Relaxed structures: Pt4Cu3AgBi8

In Pt4Cu3AgBi8, every Bi atom was replaced by As, Sb or Pb. Each began in the structure of Pt4Cu3AgBi8, and the atoms and the lattice relaxed within its symmetry.

Pt4Cu3AgAs8 (P-3m1), relaxed in PBEsol (VASP):
{"group": "P-3m1", "cell": {"a": 7.801, "c": 5.259}, "sites": [["Ag", "1b", 0, 0, 0.5], ["As", "2d", "1/3", "2/3", 0.2438], ["As", "6i", 0.1703, 0.3406, 0.7724], ["Cu", "3f", 0, 0.5, 0.5], ["Pt", "1a", 0, 0, 0], ["Pt", "3e", 0, 0.5, 0]]}

Pt4Cu3AgSb8 (P-3m1), relaxed in PBEsol (VASP):
{"group": "P-3m1", "cell": {"a": 8.434, "c": 5.302}, "sites": [["Ag", "1b", 0, 0, 0.5], ["Cu", "3f", 0, 0.5, 0.5], ["Pt", "1a", 0, 0, 0], ["Pt", "3e", 0, 0.5, 0], ["Sb", "2d", "1/3", "2/3", 0.2454], ["Sb", "6i", 0.1699, 0.3398, 0.7678]]}

Pt4Cu3AgPb8 (P-3m1), relaxed in PBEsol (VASP):
{"group": "P-3m1", "cell": {"a": 8.685, "c": 5.322}, "sites": [["Ag", "1b", 0, 0, 0.5], ["Cu", "3f", 0, 0.5, 0.5], ["Pb", "2d", "1/3", "2/3", 0.2568], ["Pb", "6i", 0.1704, 0.3407, 0.7568], ["Pt", "1a", 0, 0, 0], ["Pt", "3e", 0, 0.5, 0]]}

Pt4Cu3AgSb8 (P-3m1), held on the lattice of Pt4Cu3AgBi8, relaxed in r2SCAN (VASP):
{"group": "P-3m1", "cell": {"a": 8.841, "c": 5.413}, "sites": [["Ag", "1b", 0, 0, 0.5], ["Cu", "3f", 0, 0.5, 0.5], ["Pt", "1a", 0, 0, 0], ["Pt", "3e", 0, 0.5, 0], ["Sb", "2d", "1/3", "2/3", 0.7724], ["Sb", "6i", 0.1696, 0.3391, 0.2139]]}

Pt4Cu3AgSb8 (P-3m1), held on the lattice of Pt4Cu3AgBi8, relaxed in PBEsol (VASP):
{"group": "P-3m1", "cell": {"a": 8.789, "c": 5.344}, "sites": [["Ag", "1b", 0, 0, 0.5], ["Cu", "3f", 0, 0.5, 0.5], ["Pt", "1a", 0, 0, 0], ["Pt", "3e", 0, 0.5, 0], ["Sb", "2d", "1/3", "2/3", 0.2337], ["Sb", "6i", 0.1696, 0.3393, 0.7801]]}
